Relaxed structures from a DFT study of the reaction Si-CH3 + HCl → Si-Cl + CH4 of one molecule with one Si-CH3 bond in organosilicate glass (SiCOH) with one methyl group to three Si (modelled as Si30C10O55H30)

They can include metastable forms, forms that only their symmetry keeps from distorting, and reference structures, such as a clean host or a free molecule. Many lattices were held, and may come from another functional. Learned potentials proposed many of the starting structures, and made any amorphous part.

A cell of the film after the reaction, with the volatile product taken out (9 C, 1 Cl, 27 H, 55 O and 30 Si atoms), relaxed in r2SCAN+rVV10:
122
Lattice="11.9381 -0.1924 -0.2767 -0.1928 12.2302 -0.2485 -0.2786 -0.251 11.684" pbc="T T T"
C 9.009 9.681 -0.298
H 11.873 1.313 -0.071
O 5.702 3.024 -0.087
O 2.854 9.115 -0.094
O 1.139 11.081 -0.079
O 3.248 4.053 -0.038
O 0.664 4.502 0.047
O 2.314 6.526 0.033
Si 7.297 10.175 0.13
Si 4.142 2.725 0.227
Si 2.105 5.01 0.603
O 10.207 5.027 0.596
H 9.627 9.722 0.601
O 7.614 4.624 0.749
O 4.706 7.351 0.676
O 7.266 11.611 0.919
C 0.48 1.391 1.145
H 1.383 2.001 1.082
O 6.67 9.074 1.149
Si 0.728 11.885 1.273
H 11.635 7.691 1.457
H 9.367 2.14 1.601
Si 9.002 4.582 1.593
O 11.429 10.855 1.647
H 11.805 1.608 1.677
O 4.035 2.412 1.839
Si 5.664 7.994 1.787
H 1.33 8.428 2.173
C 9.34 2.941 2.348
C 2.148 4.986 2.443
O 6.503 6.802 2.447
O 1.934 11.847 2.387
Si 6.736 -0.162 2.531
O 6.375 1.403 2.474
C 0.3 8.325 2.535
O 5.154 11.25 2.522
H 1.984 3.972 2.823
H 3.121 5.328 2.814
O 8.857 5.692 2.783
Si 11.55 9.738 2.832
H 10.304 2.958 2.869
H 1.377 5.639 2.862
O 4.734 8.678 2.924
Si 5.128 2.281 3.013
H 8.569 2.683 3.079
H 0.32 7.627 3.381
O 10.04 9.555 3.37
O 5.736 3.719 3.45
Si 7.652 6.482 3.523
Si 4.728 10.129 3.622
O 7.506 11.794 3.562
Si 1.97 11.385 3.952
O 8.214 7.836 4.173
O 3.257 10.432 4.187
O 4.474 1.623 4.34
O 0.599 10.578 4.256
Si 9.276 8.948 4.645
O 6.988 5.623 4.723
O 5.841 10.171 4.811
Si 6.131 4.278 4.918
Si 7.199 11.06 4.973
H 10.081 5.217 5.077
O 2.303 0.433 5.195
O 8.457 10.14 5.365
O 10.362 8.326 5.645
Si 3.611 1.262 5.663
O 7.078 3.174 5.683
O 4.754 4.576 5.732
C 10.024 5.508 6.131
O 7.15 -0.093 6.396
H 8.968 5.616 6.401
O 0.595 7.067 6.366
O 3.174 2.601 6.461
Si 10.939 7.062 6.467
O 4.518 0.333 6.632
H 10.435 4.686 6.729
Si 3.609 4.122 6.801
O 2.28 5.047 6.764
H 7.402 8.996 7.196
Si 7.285 3.035 7.294
Si 1.772 6.491 7.32
O 3.075 7.458 7.345
Si 5.947 0.357 7.392
O 6.263 1.885 7.832
O 8.765 2.708 7.87
O 6.878 4.49 7.866
O 10.837 7.462 8.05
O 5.486 6.638 8.207
C 7.588 9.348 8.213
H 8.452 10.017 8.184
O 4.273 4.275 8.283
Si 4.251 7.67 8.439
O 4.797 9.17 8.37
O 5.74 11.609 8.418
Si 5.629 5.1 8.68
O 1.122 6.405 8.823
H 7.861 8.467 8.803
Si 6.042 10.075 8.893
Cl 1.995 10.329 8.965
H 10.33 0.388 9.34
H 8.58 0.109 9.373
Si 9.038 2.485 9.486
Si -0.144 7.164 9.537
C 9.39 0.711 9.799
H 3.559 1.313 9.814
O 3.656 7.253 9.872
O 10.251 3.443 9.979
O 10.983 5.967 10.213
O 7.686 2.922 10.278
O 5.956 4.955 10.253
O 0.271 8.457 10.427
O 6.046 10.061 10.519
H 9.194 10.081 10.639
Si 1.385 9.584 10.752
H 9.43 0.497 10.872
H 2.272 0.839 10.925
C 3.338 1.069 10.86
Si 10.867 4.553 10.984
H 8.753 8.404 11.003
H 3.902 0.162 11.109
Si 6.604 3.755 11.144
Si 3.177 7.361 11.393

A cell of the film after the reaction, with the volatile product taken out (9 C, 1 Cl, 27 H, 55 O and 30 Si atoms), relaxed in r2SCAN+rVV10:
122
Lattice="11.9381 -0.1924 -0.2767 -0.1928 12.2302 -0.2485 -0.2786 -0.251 11.684" pbc="T T T"
Si 3.542 7.662 -0.094
C 9.102 9.76 -0.098
O 5.776 3.082 0.132
O 2.941 9.164 0.106
O 1.215 11.123 0.135
O 3.311 4.087 0.16
O 2.405 6.573 0.234
H 0.184 1.587 0.29
O 0.736 4.567 0.252
Si 7.385 10.233 0.33
Si 4.218 2.772 0.449
Si 2.183 5.06 0.805
O 10.278 5.099 0.791
H 9.71 9.788 0.808
O 7.682 4.7 0.948
O 4.8 7.405 0.865
O 7.348 11.67 1.117
C 0.572 1.46 1.303
O 6.763 9.127 1.349
H 1.461 2.088 1.402
Si 0.802 11.957 1.468
H 11.682 7.795 1.623
H 11.765 1.647 1.73
H 9.426 2.209 1.772
Si 9.073 4.65 1.787
O 11.492 10.951 1.854
Si 5.749 8.051 1.982
O 4.107 2.484 2.065
H 1.381 8.508 2.352
C 9.408 3.003 2.528
C 2.229 5.05 2.645
O 2.003 11.926 2.587
Si 6.812 -0.102 2.724
O 6.453 1.463 2.664
O 6.58 6.863 2.658
C 0.349 8.41 2.709
O 5.229 11.31 2.706
H 10.375 3.01 3.043
H 2.057 4.044 3.04
H 3.204 5.391 3.012
O 8.936 5.755 2.982
Si 11.613 9.822 3.028
H 1.463 5.715 3.055
O 4.807 8.741 3.107
Si 5.212 2.336 3.225
H 8.64 2.739 3.261
H 0.358 7.698 3.543
O 10.106 9.64 3.575
O 5.819 3.772 3.664
Si 7.735 6.544 3.726
Si 4.798 10.191 3.806
O 7.575 11.856 3.76
Si 2.043 11.452 4.147
O 8.298 7.9 4.373
O 3.328 10.493 4.37
O 4.575 1.655 4.549
O 0.672 10.645 4.452
Si 9.347 9.022 4.848
O 7.079 5.681 4.928
O 5.905 10.232 5
Si 6.214 4.342 5.127
Si 7.26 11.124 5.17
H 10.143 5.293 5.295
O 2.381 0.494 5.396
O 8.516 10.204 5.569
Si 3.688 1.323 5.864
O 7.149 3.232 5.898
O 4.835 4.659 5.931
O 10.437 8.408 5.85
C 10.094 5.591 6.347
O 7.203 -0.026 6.588
O 3.246 2.681 6.624
H 9.041 5.705 6.623
O 0.669 7.145 6.562
Si 11.015 7.144 6.67
O 4.574 0.406 6.864
H 10.506 4.771 6.946
O 2.351 5.12 6.949
Si 3.682 4.196 6.986
H 7.478 9.041 7.398
Si 7.358 3.092 7.507
Si 1.846 6.562 7.512
O 3.152 7.526 7.541
Si 6.015 0.419 7.603
O 6.338 1.943 8.048
O 8.839 2.769 8.081
O 6.951 4.546 8.078
O 10.92 7.547 8.252
O 5.561 6.695 8.404
C 7.664 9.395 8.415
H 8.53 10.061 8.386
O 4.339 4.335 8.472
Si 4.326 7.728 8.637
O 4.871 9.228 8.581
O 5.822 11.662 8.623
Si 5.694 5.156 8.88
O 1.197 6.469 9.015
H 7.933 8.514 9.007
Si 6.122 10.129 9.096
Cl 2.063 10.385 9.173
H 10.382 0.442 9.515
H 8.634 0.165 9.624
Si 9.108 2.542 9.697
Si -0.067 7.226 9.735
C 9.463 0.769 10.011
H 3.638 1.294 10.065
O 3.731 7.3 10.066
O 10.326 3.495 10.188
O 11.054 6.019 10.397
O 7.757 2.984 10.489
O 6.007 5.006 10.455
O 0.35 8.505 10.642
O 6.131 10.115 10.721
H 9.285 10.188 10.862
Si 1.465 9.633 10.961
H 9.551 0.564 11.084
C 3.435 1.082 11.122
H 2.375 0.833 11.207
Si 10.94 4.614 11.183
H 8.867 8.495 11.175
Si 6.67 3.817 11.35
H 4.02 0.196 11.396

A cell of the film after the gas was taken out (10 C, 30 H, 55 O and 30 Si atoms), relaxed in r2SCAN+rVV10:
125
Lattice="11.9381 -0.1924 -0.2767 -0.1928 12.2302 -0.2485 -0.2786 -0.251 11.684" pbc="T T T"
C 9.146 9.675 -0.157
Si 3.58 7.621 -0.139
O 3.033 9.142 -0.029
O 5.832 3.053 0.07
O 3.386 4.104 0.135
O 1.305 11.086 0.054
O 0.797 4.519 0.181
O 2.422 6.567 0.242
H 0.184 1.53 0.305
Si 7.447 10.179 0.308
Si 4.27 2.77 0.393
H 9.781 9.688 0.731
Si 2.22 5.038 0.774
O 10.347 5.04 0.75
O 4.837 7.368 0.827
O 7.751 4.654 0.892
O 7.441 11.603 1.117
C 0.624 1.384 1.295
O 6.817 9.068 1.315
H 1.512 2.017 1.363
Si 0.88 11.871 1.401
H 9.467 2.154 1.742
Si 9.136 4.6 1.74
H 11.72 7.665 1.658
H 11.85 1.551 1.767
O 11.577 10.845 1.78
Si 5.795 7.996 1.944
O 4.169 2.444 2.002
H 1.427 8.414 2.297
C 9.46 2.954 2.491
O 2.078 11.844 2.529
O 6.506 1.406 2.611
C 2.229 4.98 2.614
O 6.623 6.797 2.609
Si 6.88 -0.155 2.705
C 0.414 8.317 2.703
O 5.3 11.251 2.682
O 8.993 5.709 2.93
H 10.43 2.956 3.001
H 2.091 3.956 2.977
H 3.181 5.351 3.011
H 1.427 5.6 3.025
Si 11.683 9.744 2.979
O 4.869 8.683 3.084
Si 5.272 2.291 3.164
H 8.693 2.704 3.229
O 10.17 9.586 3.525
O 5.892 3.722 3.603
H 0.467 7.639 3.563
Si 7.786 6.491 3.673
Si 4.864 10.133 3.781
O 7.626 11.831 3.76
Si 2.107 11.392 4.093
O 8.342 7.854 4.311
O 3.393 10.441 4.344
O 0.734 10.588 4.402
O 4.622 1.626 4.49
Si 9.406 8.96 4.792
O 7.142 5.625 4.881
O 5.969 10.173 4.977
Si 6.278 4.283 5.072
H 10.221 5.21 5.221
Si 7.325 11.064 5.155
O 2.438 0.445 5.333
O 8.587 10.142 5.528
Si 3.745 1.272 5.804
O 7.208 3.167 5.843
O 10.493 8.325 5.785
O 4.897 4.589 5.875
C 10.164 5.504 6.274
H 9.108 5.606 6.545
O 0.728 7.079 6.512
O 7.274 -0.114 6.6
O 3.308 2.617 6.593
Si 11.069 7.063 6.61
O 4.641 0.347 6.788
Si 3.749 4.134 6.938
H 10.581 4.687 6.874
O 2.421 5.061 6.898
H 7.429 9 7.346
Si 7.412 3.032 7.454
Si 1.895 6.489 7.471
O 3.187 7.476 7.522
Si 6.059 0.359 7.567
O 6.388 1.887 8.001
O 8.891 2.704 8.027
O 7.011 4.494 8.014
O 10.962 7.464 8.191
O 5.619 6.652 8.341
H 8.504 10.016 8.313
O 4.409 4.285 8.423
C 7.641 9.348 8.36
H 2.212 9.652 8.393
Si 4.364 7.647 8.624
O 4.85 9.171 8.639
O 5.804 11.611 8.596
Si 5.762 5.112 8.823
H 7.928 8.464 8.939
H 1.196 11.014 8.865
O 1.231 6.382 8.963
Si 6.124 10.085 9.088
C 2.038 10.386 9.184
H 2.922 11.024 9.247
H 10.469 0.411 9.5
H 8.723 0.123 9.58
Si 9.171 2.504 9.645
Si -0.011 7.184 9.683
C 9.539 0.736 9.978
H 3.673 1.352 9.985
O 3.778 7.139 10.03
O 10.376 3.481 10.118
O 7.815 2.934 10.433
O 6.09 4.973 10.395
O 11.112 6.004 10.378
O 0.442 8.484 10.523
O 6.184 10.104 10.71
Si 1.57 9.638 10.797
H 9.326 10.089 10.79
C 3.457 1.112 11.032
H 9.609 0.538 11.053
H 2.393 0.882 11.111
Si 10.999 4.581 11.13
H 8.875 8.408 11.118
H 4.028 0.213 11.292
Si 6.736 3.778 11.293

A cell of the film with the gas or its products, at a minimum along the reaction's path (10 C, 1 Cl, 31 H, 55 O and 30 Si atoms), relaxed in r2SCAN+rVV10:
127
Lattice="11.9512 -0.0943 0.067 -0.0942 12.1278 0.0674 0.0664 0.0679 11.9111" pbc="T T T"
Si 2.774 2.285 0.216
O 2.6 5.763 0.188
Si 9.533 11.689 0.251
O 2.983 10.547 0.42
C 7.845 11.038 0.545
O 8.922 3.52 0.625
O 3.504 0.963 0.803
Si 8.475 5.082 0.759
O 9.808 6.014 0.921
H 7.875 9.995 0.875
O 0.392 6.887 1.236
H 7.317 11.626 1.302
O 1.893 2.909 1.403
O 11.682 4.294 1.503
Si 2.72 11.735 1.486
O 10.465 11.544 1.59
O 1.118 12.008 1.559
Si 11.155 5.792 1.775
H 6.418 4.755 2.023
O 11.53 1.793 2.122
Si 11.768 0.202 2.243
Si 0.511 3.194 2.16
C 7.355 5.296 2.195
H 7.111 6.353 2.338
H 4.312 2.415 3.029
H 7.804 4.921 3.122
H 9.694 8.544 3.097
H 4.417 10.97 3.106
C 3.347 11.201 3.126
H 5.294 0.96 3.255
O 10.819 5.99 3.337
H 6.033 2.556 3.411
H 11.436 8.541 3.395
H 2.814 10.281 3.394
H 8.489 10.833 3.43
C 5.125 1.975 3.616
H 10.525 10.034 3.567
O 0.868 3.568 3.682
H 5.305 6.018 3.697
C 10.483 8.96 3.733
H 8.053 0.295 3.937
H 3.156 11.933 3.915
O 11.737 11.978 3.886
C 7.979 11.353 4.243
H 6.941 11 4.271
H 4.481 7.28 4.606
C 5.103 6.384 4.707
O 2.727 4.997 4.841
Si 10.657 5.649 4.908
O 10.859 1.956 5.132
Si 1.293 4.301 5.055
O 9.754 4.312 5.087
H 6.049 6.655 5.177
Si 11.469 0.463 5.271
Si 4.798 2.095 5.419
O 0.177 5.409 5.445
Si 10.202 8.558 5.504
Si 4.144 5.137 5.642
O 9.985 6.931 5.636
O 4.824 3.671 5.81
O 3.364 1.452 5.884
O 8.378 2.155 5.871
Si 9.805 2.913 5.907
Si 8.761 11.049 5.89
O 10.275 11.644 6.02
O 0.872 0.619 6.084
O 8.936 9.427 6.121
O 1.416 3.212 6.245
O 5.927 1.286 6.26
O 11.532 8.941 6.361
H 4.536 9.064 6.374
Si 1.941 1.722 6.602
Si 7.425 1.286 6.862
Cl 7.593 5.181 6.86
H 4.324 10.709 6.996
O 7.862 11.866 7
O 3.847 5.629 7.156
C 4.511 9.669 7.286
O 10.299 3.103 7.432
O 1.736 9.252 7.743
H 6.902 4.688 7.846
Si 0.124 9.145 7.8
H 5.5 9.619 7.752
O 1.399 5.934 8.129
O 2.068 1.606 8.212
O 7.443 2 8.306
Si 2.984 6.014 8.44
H 5.922 7.052 8.424
Si 3.204 9.082 8.428
O 11.445 10.336 8.618
O 11.609 7.756 8.72
H 4.984 0.833 8.805
Si 10.72 3.646 8.889
O 10.847 5.257 8.858
H 7.62 7.236 8.886
O 3.377 7.52 8.874
Si 0.123 6.363 9.043
O 0.222 3.17 9.249
H 4.13 2.286 9.309
C 6.609 7.083 9.27
Si 1.088 1.834 9.488
O 6.418 4.176 9.487
O 0.069 0.6 9.627
C 4.963 1.629 9.556
Si 6.56 2.524 9.576
O 3.318 5.003 9.66
O 3.25 9.918 9.825
H 6.339 7.942 9.896
O 9.637 3.211 9.989
Si 11.623 11.075 10.039
Si 6.529 5.596 10.341
H 4.77 1.161 10.525
O 0.564 6.342 10.6
O 1.952 1.974 10.836
O 0.884 10.514 10.806
O 7.413 2.209 10.926
O 10.281 10.95 10.924
Si 2.308 9.842 11.137
Si 3.767 5.027 11.22
Si 8.957 2.552 11.297
O 7.844 5.58 11.275
O 5.229 5.695 11.335
H 7.329 11.151 11.53
O 2.063 8.318 11.584
O 9.709 1.205 11.717
O 3.911 3.497 11.735
Si 1.438 6.869 11.853

A cell of the film with the gas or its products, at a minimum along the reaction's path (10 C, 1 Cl, 31 H, 55 O and 30 Si atoms), relaxed in r2SCAN+rVV10:
127
Lattice="11.9512 -0.0943 0.067 -0.0942 12.1278 0.0674 0.0664 0.0679 11.9111" pbc="T T T"
O 3.06 10.563 0.196
O 8.871 3.466 0.413
H 6.269 7.907 0.419
C 7.951 10.966 0.399
Si 8.469 5.043 0.477
O 9.829 5.941 0.634
O 3.564 0.97 0.654
H 5.103 9.215 0.727
H 7.989 9.94 0.776
O 0.425 6.749 1.081
C 5.555 8.312 1.138
H 7.4 11.579 1.119
O 1.918 2.921 1.154
O 11.63 4.178 1.293
H 4.778 7.568 1.324
Si 2.849 11.704 1.323
O 10.613 11.412 1.394
O 1.253 11.92 1.516
Si 11.133 5.688 1.554
H 6.382 4.831 1.724
O 11.611 1.689 1.921
Si 0.537 3.124 1.936
C 7.355 5.3 1.909
Si 11.86 0.108 2.096
H 7.189 6.362 2.107
H 6.065 8.552 2.074
H 7.789 4.848 2.809
H 4.695 10.99 2.789
H 4.38 2.462 2.866
H 9.815 8.502 2.857
C 3.614 11.126 2.886
H 5.383 1.019 3.064
O 10.713 5.861 3.104
H 3.179 10.147 3.12
H 11.546 8.402 3.206
H 8.718 10.875 3.158
H 6.089 2.619 3.297
H 10.713 9.942 3.354
C 5.187 2.015 3.458
O 0.906 3.501 3.454
C 10.608 8.873 3.515
H 5.55 5.878 3.637
H 8.19 0.295 3.686
H 3.41 11.791 3.729
O 11.734 11.933 3.748
H 7.106 10.961 3.882
C 8.132 11.345 3.95
H 4.824 7.222 4.515
O 2.773 4.958 4.577
C 5.293 6.24 4.634
Si 10.631 5.584 4.698
Si 1.33 4.27 4.805
O 10.84 1.933 4.962
O 9.69 4.296 5.009
Si 11.468 0.443 5.119
O 0.185 5.361 5.161
H 6.218 6.362 5.205
Si 4.808 2.062 5.256
Si 10.256 8.501 5.279
O 10.006 6.886 5.428
Si 4.146 5.084 5.465
Si 8.801 10.993 5.634
O 3.361 1.405 5.652
O 4.807 3.62 5.713
O 8.36 2.127 5.754
Si 9.796 2.87 5.775
O 8.971 9.373 5.838
O 0.866 0.625 5.934
O 10.287 11.622 5.885
O 1.455 3.211 6.022
O 5.914 1.234 6.105
O 11.557 8.894 6.172
H 4.581 8.823 6.26
Si 1.964 1.719 6.4
Si 7.419 1.172 6.681
O 7.824 11.747 6.71
H 4.383 10.496 6.812
O 3.734 5.629 6.924
C 4.545 9.464 7.146
O 10.317 3.063 7.29
Si 0.137 9.079 7.617
O 1.751 9.131 7.574
H 5.521 9.413 7.638
O 1.317 5.875 7.939
O 2.124 1.634 8.009
O 7.489 1.751 8.175
Si 2.904 5.924 8.246
Si 3.208 8.944 8.282
O 11.508 10.296 8.426
Cl 6.743 6.656 8.498
O 11.554 7.71 8.531
Si 10.736 3.583 8.757
O 10.805 5.2 8.772
O 3.313 7.393 8.784
H 5.179 0.347 8.89
Si 0.076 6.328 8.887
H 4.216 1.814 9.048
O 0.26 3.148 9.097
Si 1.145 1.816 9.293
O 0.129 0.575 9.397
O 6.411 3.856 9.379
O 3.235 4.849 9.412
C 5.053 1.263 9.479
Si 6.605 2.231 9.455
O 3.262 9.815 9.655
O 9.661 3.08 9.832
Si 11.678 11.056 9.834
Si 6.561 5.33 10.019
O 0.579 6.356 10.425
H 4.796 0.958 10.495
O 2.025 1.908 10.636
O 0.929 10.519 10.634
O 10.33 10.936 10.708
O 7.499 1.94 10.785
Si 3.78 4.977 10.934
O 5.242 5.672 10.91
O 7.849 5.508 10.967
Si 2.334 9.816 10.976
Si 9.001 2.427 11.152
H 7.453 11.025 11.373
O 3.971 3.476 11.52
O 2.038 8.326 11.512
O 9.834 1.157 11.65
Si 1.465 6.839 11.685
O 2.734 5.827 11.84
Si 2.899 2.332 11.924
Si 9.702 11.688 12.006

A cell of the film after the reaction, with the volatile product taken out (9 C, 1 Cl, 27 H, 55 O and 30 Si atoms), relaxed in r2SCAN+rVV10:
122
Lattice="11.9512 -0.0943 0.067 -0.0942 12.1278 0.0674 0.0664 0.0679 11.9111" pbc="T T T"
Si 9.631 11.621 0.138
O 3.084 10.547 0.234
O 8.833 3.498 0.428
Si 8.467 5.087 0.43
C 7.954 10.94 0.43
O 9.845 5.949 0.624
O 3.572 0.971 0.668
H 8.001 9.901 0.771
O 0.446 6.718 1.109
O 1.928 2.932 1.159
H 7.404 11.526 1.171
O 11.617 4.156 1.294
Si 2.867 11.703 1.344
O 10.623 11.4 1.423
O 1.268 11.908 1.534
H 6.362 4.879 1.643
Si 11.136 5.671 1.559
C 7.291 5.441 1.791
H 7.04 6.505 1.837
O 11.63 1.674 1.929
Si 0.543 3.116 1.938
Si 11.877 0.095 2.116
H 7.721 5.147 2.755
H 4.712 11.02 2.831
H 4.37 2.531 2.918
H 9.854 8.494 2.876
C 3.63 11.155 2.919
H 5.375 1.083 3.063
O 10.7 5.836 3.107
H 11.581 8.373 3.242
H 3.194 10.181 3.172
H 8.763 10.876 3.166
H 6.083 2.676 3.337
H 10.764 9.922 3.385
C 5.183 2.068 3.49
O 0.908 3.495 3.456
C 10.645 8.854 3.543
H 8.213 0.286 3.695
H 5.579 5.81 3.663
H 3.421 11.836 3.749
O 11.752 11.927 3.769
H 7.141 10.942 3.868
C 8.161 11.335 3.952
H 4.856 7.182 4.502
O 2.791 4.923 4.591
C 5.314 6.199 4.648
Si 10.639 5.566 4.704
Si 1.337 4.254 4.811
O 10.856 1.917 4.999
O 9.705 4.276 5.029
Si 11.481 0.425 5.144
O 0.2 5.355 5.158
H 6.234 6.327 5.227
Si 4.814 2.065 5.291
Si 10.266 8.482 5.301
O 10.015 6.866 5.438
Si 4.151 5.071 5.494
Si 8.812 10.974 5.641
O 3.369 1.394 5.673
O 8.373 2.109 5.776
Si 9.807 2.856 5.804
O 4.804 3.611 5.79
O 8.973 9.353 5.841
O 10.3 11.598 5.902
O 0.879 0.6 5.96
O 1.449 3.192 6.027
O 5.925 1.223 6.119
O 11.548 8.876 6.218
H 4.577 8.799 6.297
Si 1.969 1.707 6.417
Si 7.43 1.15 6.695
O 7.828 11.724 6.712
H 4.364 10.479 6.822
O 3.718 5.657 6.93
C 4.535 9.455 7.172
O 10.314 3.059 7.322
O 1.743 9.124 7.609
Si 0.13 9.069 7.661
H 5.511 9.42 7.666
O 2.131 1.636 8.025
O 1.311 5.864 7.969
O 7.503 1.714 8.195
Si 2.9 5.925 8.265
Si 3.2 8.94 8.314
Cl 6.718 6.644 8.443
O 11.508 10.288 8.473
O 11.553 7.701 8.581
Si 10.738 3.573 8.791
O 10.801 5.191 8.816
O 3.303 7.39 8.819
H 5.16 0.361 8.879
Si 0.076 6.316 8.925
H 4.216 1.838 9.056
O 0.269 3.15 9.117
Si 1.156 1.819 9.311
O 0.139 0.58 9.419
O 6.428 3.85 9.351
O 3.256 4.843 9.42
C 5.048 1.272 9.477
Si 6.61 2.224 9.458
O 3.255 9.813 9.685
O 9.677 3.052 9.871
Si 11.685 11.064 9.872
Si 6.582 5.329 9.977
H 4.792 0.959 10.492
O 0.593 6.336 10.458
O 2.042 1.912 10.649
O 0.937 10.538 10.68
O 10.332 10.963 10.74
O 7.486 1.947 10.802
Si 3.81 4.979 10.94
O 7.899 5.519 10.885
O 5.28 5.663 10.9
Si 2.337 9.818 11.013
Si 8.983 2.432 11.19
H 7.453 11.03 11.405
O 3.993 3.478 11.534
O 2.024 8.329 11.543
O 9.797 1.165 11.729
Si 1.484 6.83 11.711
O 2.773 5.84 11.845
Si 2.916 2.338 11.937

A cell of the film after the gas was taken out (10 C, 30 H, 55 O and 30 Si atoms), relaxed in r2SCAN+rVV10:
125
Lattice="11.9512 -0.0943 0.067 -0.0942 12.1278 0.0674 0.0664 0.0679 11.9111" pbc="T T T"
O 2.635 5.839 0.146
Si 2.79 2.349 0.218
Si 9.561 11.716 0.31
O 3.011 10.612 0.429
O 8.804 3.575 0.63
C 7.878 11.046 0.595
Si 8.407 5.158 0.654
O 3.508 1.037 0.844
O 9.778 6.037 0.851
H 7.917 10.004 0.925
O 0.379 6.827 1.289
H 7.333 11.629 1.343
O 1.875 2.994 1.366
O 11.584 4.261 1.494
Si 2.778 11.782 1.522
O 10.528 11.511 1.617
O 1.176 12.006 1.675
Si 11.084 5.769 1.761
H 6.319 4.903 1.882
C 7.245 5.468 2.039
O 11.555 1.779 2.127
Si 0.491 3.208 2.139
H 6.985 6.529 2.108
Si 11.799 0.197 2.292
H 7.682 5.158 2.994
H 4.314 2.523 3.078
H 9.783 8.586 3.076
H 4.576 11.067 3.051
C 3.497 11.235 3.119
H 5.333 1.089 3.262
O 10.673 5.936 3.316
H 11.512 8.471 3.431
H 3.028 10.278 3.375
H 8.665 10.937 3.368
H 6.024 2.696 3.495
H 10.691 10.017 3.582
C 5.13 2.083 3.662
O 0.859 3.588 3.658
C 10.575 8.948 3.739
H 5.482 5.947 3.84
H 8.14 0.358 3.893
H 3.294 11.931 3.938
O 11.704 12.016 3.944
H 7.055 11.025 4.097
C 8.08 11.409 4.16
O 2.728 5.032 4.801
C 5.256 6.296 4.849
H 4.805 7.29 4.76
Si 10.587 5.656 4.909
Si 1.283 4.342 5.016
O 10.804 2.008 5.173
O 9.644 4.369 5.219
Si 11.429 0.516 5.318
O 0.14 5.433 5.378
H 6.199 6.392 5.396
Si 4.765 2.123 5.463
Si 10.212 8.573 5.498
O 9.958 6.956 5.642
Si 4.104 5.145 5.68
Si 8.757 11.064 5.842
O 3.32 1.467 5.868
O 8.319 2.193 5.949
O 4.765 3.681 5.921
Si 9.752 2.941 5.981
O 0.825 0.688 6.136
O 8.924 9.444 6.054
O 10.248 11.687 6.074
O 1.409 3.275 6.226
O 5.877 1.295 6.303
H 4.455 8.988 6.418
O 11.505 8.961 6.405
Si 1.919 1.784 6.608
Si 7.38 1.246 6.888
O 7.792 11.822 6.925
H 4.299 10.636 7.043
O 3.713 5.691 7.146
C 4.464 9.592 7.33
O 10.256 3.134 7.501
Si 0.079 9.159 7.85
O 1.693 9.214 7.806
H 5.461 9.517 7.775
O 1.286 5.975 8.148
H 5.874 6.718 8.122
O 2.071 1.7 8.217
H 7.637 6.576 8.281
O 7.447 1.839 8.374
Si 2.872 6.008 8.46
Si 3.159 9.04 8.491
O 11.446 10.377 8.653
C 6.705 6.747 8.831
O 11.506 7.789 8.77
H 5.033 0.587 8.97
Si 10.687 3.662 8.963
O 10.764 5.28 8.958
O 3.306 7.483 8.966
Si 0.037 6.402 9.1
H 4.14 2.066 9.303
O 0.215 3.231 9.29
H 6.755 7.751 9.264
Si 1.096 1.899 9.5
O 6.391 4.002 9.512
O 0.076 0.662 9.616
C 4.974 1.451 9.64
Si 6.551 2.382 9.628
O 3.197 4.943 9.633
O 3.222 9.897 9.871
O 9.624 3.172 10.053
Si 11.628 11.143 10.058
Si 6.534 5.495 10.159
H 4.755 1.071 10.64
O 0.536 6.402 10.639
O 1.975 2.006 10.841
O 0.888 10.607 10.846
O 10.281 11.031 10.935
O 7.42 2.082 10.976
O 7.833 5.611 11.128
O 5.219 5.757 11.119
Si 3.762 5.066 11.153
Si 2.287 9.89 11.189
Si 8.925 2.538 11.365
H 7.375 11.152 11.572
O 3.932 3.559 11.736
O 1.976 8.394 11.695
O 9.734 1.251 11.868
Si 1.423 6.903 11.895
